Relaxed structures from a DFT study of these cases:
- I in place of one Si atom in the top plane of the Si-terminated CoSi2(111) surface
- I in place of one Si atom 1.5 Å below the Si-terminated CoSi2(111) surface
- I in place of one Si atom 4.5 Å below the Si-terminated CoSi2(111) surface
- I in place of one Si atom 6.1 Å below the Si-terminated CoSi2(111) surface

They can include metastable forms, forms that only their symmetry keeps from distorting, and reference structures, such as a clean host or a free molecule. Many lattices were held, and may come from another functional. Learned potentials proposed many of the starting structures, and made any amorphous part.

A slab (16 Co, 1 I and 31 Si atoms), relaxed in rev-vdW-DF2 with the first 12 atoms held:
48
Lattice="7.5604 0 0 -3.7802 6.5475 0 0 0 24.3" pbc="T T F"
Si 0 2.183 5.5
Si 3.78 2.183 5.5
Si -1.89 5.456 5.5
Si 1.89 5.456 5.5
Co 1.89 1.091 6.272
Co 5.67 1.091 6.272
Co 0 4.365 6.272
Co 3.78 4.365 6.272
Si 0 0 7.043
Si 3.78 0 7.043
Si -1.89 3.274 7.043
Si 1.89 3.274 7.043
Si 1.888 1.093 8.563
Si 5.673 1.093 8.563
Si 0 4.362 8.563
Si 3.78 4.365 8.569
Co 3.78 0 9.346
Co 0 0.007 9.368
Co -1.884 3.27 9.368
Co 1.884 3.27 9.368
Si 3.78 2.176 10.114
Si -1.885 5.459 10.114
Si 1.885 5.459 10.114
Si 0 2.182 10.176
Si 0 0.018 11.679
Si 3.78 0 11.656
Si -1.875 3.265 11.679
Si 1.875 3.265 11.679
Co 3.78 2.182 12.417
Co -1.889 5.457 12.417
Co 1.89 5.457 12.417
Co 0 2.183 12.522
Si 3.78 4.365 13.196
Si 1.901 1.085 13.251
Si 5.66 1.085 13.251
Si 0 4.377 13.251
Si 3.781 2.199 14.695
Si -1.904 5.447 14.695
Si 1.905 5.447 14.695
Si 0 2.182 14.83
Co 3.781 4.364 15.522
Co 1.927 1.07 15.591
Co 5.634 1.07 15.592
Co 0.001 4.407 15.592
Si 1.914 3.287 16.169
Si 5.647 3.287 16.169
Si 3.781 6.52 16.169
I 3.78 0 17.159

A slab (16 Co, 1 I and 31 Si atoms), relaxed in rev-vdW-DF2 with the first 12 atoms held:
48
Lattice="7.5604 0 0 -3.7802 6.5475 0 0 0 24.3" pbc="T T F"
Si 0 2.183 5.5
Si 3.78 2.183 5.5
Si -1.89 5.456 5.5
Si 1.89 5.456 5.5
Co 1.89 1.091 6.272
Co 5.67 1.091 6.272
Co 0 4.365 6.272
Co 3.78 4.365 6.272
Si 0 0 7.043
Si 3.78 0 7.043
Si -1.89 3.274 7.043
Si 1.89 3.274 7.043
Si 1.89 1.088 8.559
Si 5.67 1.091 8.565
Si -0.003 4.367 8.559
Si 3.784 4.367 8.559
Co -1.89 3.28 9.371
Co 1.89 3.274 9.353
Co -3.775 6.545 9.371
Co -0.005 6.545 9.371
Si -0.005 2.179 10.149
Si 3.786 2.179 10.149
Si 1.89 5.463 10.149
Si -1.89 5.456 10.17
Si 1.89 3.274 11.637
Si 3.782 0.001 11.675
Si 7.559 0.001 11.675
Si 5.67 3.272 11.675
Co -0.008 2.178 12.471
Co 3.788 2.178 12.471
Co -1.89 5.456 12.469
Co 1.89 5.465 12.471
Si 1.89 1.215 13.206
Si 0.107 4.303 13.206
Si 3.672 4.303 13.206
Si 5.67 1.091 13.252
Si -0.002 2.181 14.811
Si 3.782 2.181 14.811
Si 1.89 5.459 14.811
I -1.89 5.456 14.874
Co 5.67 1.091 15.565
Co 1.89 1.152 15.69
Co 0.053 4.334 15.69
Co 3.727 4.334 15.689
Si 1.89 3.273 16.316
Si 3.908 0.074 16.469
Si 7.431 0.074 16.469
Si 5.67 3.125 16.469

A slab (16 Co, 1 I and 31 Si atoms), relaxed in rev-vdW-DF2 with the first 12 atoms held:
48
Lattice="7.5604 0 0 -3.7802 6.5475 0 0 0 24.3" pbc="T T F"
Si 0 2.183 5.5
Si 3.78 2.183 5.5
Si -1.89 5.456 5.5
Si 1.89 5.456 5.5
Co 1.89 1.091 6.272
Co 5.67 1.091 6.272
Co 0 4.365 6.272
Co 3.78 4.365 6.272
Si 0 0 7.043
Si 3.78 0 7.043
Si -1.89 3.274 7.043
Si 1.89 3.274 7.043
Si 1.89 1.083 8.551
Si 5.671 1.092 8.568
Si -0.01 4.365 8.554
Si 3.791 4.365 8.554
Co 1.89 3.266 9.343
Co -1.89 3.289 9.391
Co -3.753 6.538 9.381
Co -0.027 6.538 9.381
Si 0 2.179 10.107
Si 3.78 2.179 10.108
Si 1.89 5.457 10.052
Si -1.89 5.448 10.234
Si -1.89 3.277 11.699
Si 1.891 3.257 11.653
Si -3.738 6.54 11.69
Si -0.04 6.54 11.69
Co 1.891 5.445 12.322
Co 0.029 2.174 12.421
Co 3.753 2.174 12.422
Co -1.889 5.444 12.62
Si 5.671 1.09 13.086
Si 0.031 4.362 13.162
Si 3.751 4.363 13.162
Si 1.89 1.08 13.312
Si 1.89 5.543 14.605
Si 0.032 2.269 14.722
Si 3.749 2.269 14.722
Co 5.67 1.179 15.36
Co -0.03 4.48 15.436
Co 3.811 4.481 15.437
Co 1.891 1.195 15.631
Si -1.89 3.327 16.039
Si 3.878 0.08 16.054
Si 7.461 0.08 16.057
Si 1.891 3.477 16.119
I 1.885 1.828 18.25

A slab (16 Co, 1 I and 31 Si atoms), relaxed in rev-vdW-DF2 with the first 12 atoms held:
48
Lattice="7.5604 0 0 -3.7802 6.5475 0 0 0 24.3" pbc="T T F"
Si 0 2.183 5.5
Si 3.78 2.183 5.5
Si -1.89 5.456 5.5
Si 1.89 5.456 5.5
Co 1.89 1.091 6.272
Co 5.67 1.091 6.272
Co 0 4.365 6.272
Co 3.78 4.365 6.272
Si 0 0 7.043
Si 3.78 0 7.043
Si -1.89 3.274 7.043
Si 1.89 3.274 7.043
Si -0.001 4.365 8.534
Si 1.897 1.095 8.556
Si 5.663 1.095 8.556
Si 3.78 4.357 8.556
Co 0 0 9.33
Co 3.78 0.027 9.395
Co 1.913 3.26 9.395
Co 5.646 3.259 9.395
Si -0.001 2.326 10.14
Si -1.768 5.385 10.14
Si 1.764 5.384 10.14
Si 3.779 2.182 10.25
I 7.556 0 11.742
Si 3.776 0 11.751
Si 1.888 3.273 11.751
Si 5.666 3.273 11.751
Co 3.777 2.181 12.581
Co -0.004 2.257 12.643
Co -1.829 5.418 12.644
Co 1.821 5.418 12.644
Si -0.004 4.364 13.479
Si 1.975 1.142 13.554
Si 5.577 1.141 13.555
Si 3.775 4.261 13.555
Si -0.005 2.174 14.976
Si 3.775 2.182 15.025
Si -1.902 5.459 14.976
Si 1.891 5.459 14.976
Co 1.886 1.091 15.818
Co 5.664 1.091 15.818
Co -0.005 4.364 15.777
Co 3.775 4.363 15.818
Si -1.882 3.28 16.5
Si 1.872 3.28 16.5
Si -0.005 6.532 16.5
Si 3.776 6.547 16.521

A slab (16 Co, 1 I and 31 Si atoms), relaxed in rev-vdW-DF2 with the first 12 atoms held:
48
Lattice="7.5604 0 0 -3.7802 6.5475 0 0 0 24.3" pbc="T T F"
Si 0 2.183 5.5
Si 3.78 2.183 5.5
Si -1.89 5.456 5.5
Si 1.89 5.456 5.5
Co 1.89 1.091 6.272
Co 5.67 1.091 6.272
Co 0 4.365 6.272
Co 3.78 4.365 6.272
Si 0 0 7.043
Si 3.78 0 7.043
Si -1.89 3.274 7.043
Si 1.89 3.274 7.043
Si 5.67 1.195 8.512
Si -0.091 4.313 8.512
Si 3.87 4.313 8.512
Si 1.89 1.091 8.559
Co 0.068 0.039 9.401
Co 3.711 0.039 9.401
Co 1.89 3.195 9.401
Co -1.89 3.273 9.486
Si 0.001 2.182 10.295
Si 3.778 2.182 10.295
Si -1.891 5.457 10.295
I 1.89 5.457 10.299
Si 5.669 3.273 11.804
Si 0.123 0.071 11.904
Si 3.655 0.071 11.904
Si 1.889 3.131 11.904
Co -0.025 2.196 12.649
Co 3.802 2.196 12.649
Co -1.891 5.429 12.649
Co 1.889 5.456 12.713
Si 1.889 1.091 13.51
Si 5.669 1.097 13.488
Si -0.007 4.362 13.487
Si 3.784 4.362 13.487
Si -0.011 2.187 14.985
Si 3.787 2.187 14.986
Si -1.892 5.446 14.986
Si 1.888 5.456 14.998
Co 1.888 1.091 15.78
Co 5.668 1.089 15.789
Co -0.001 4.365 15.789
Co 3.777 4.366 15.789
Si 0.002 0.002 16.485
Si 3.774 0.002 16.485
Si 1.888 3.269 16.485
Si 5.668 3.273 16.489
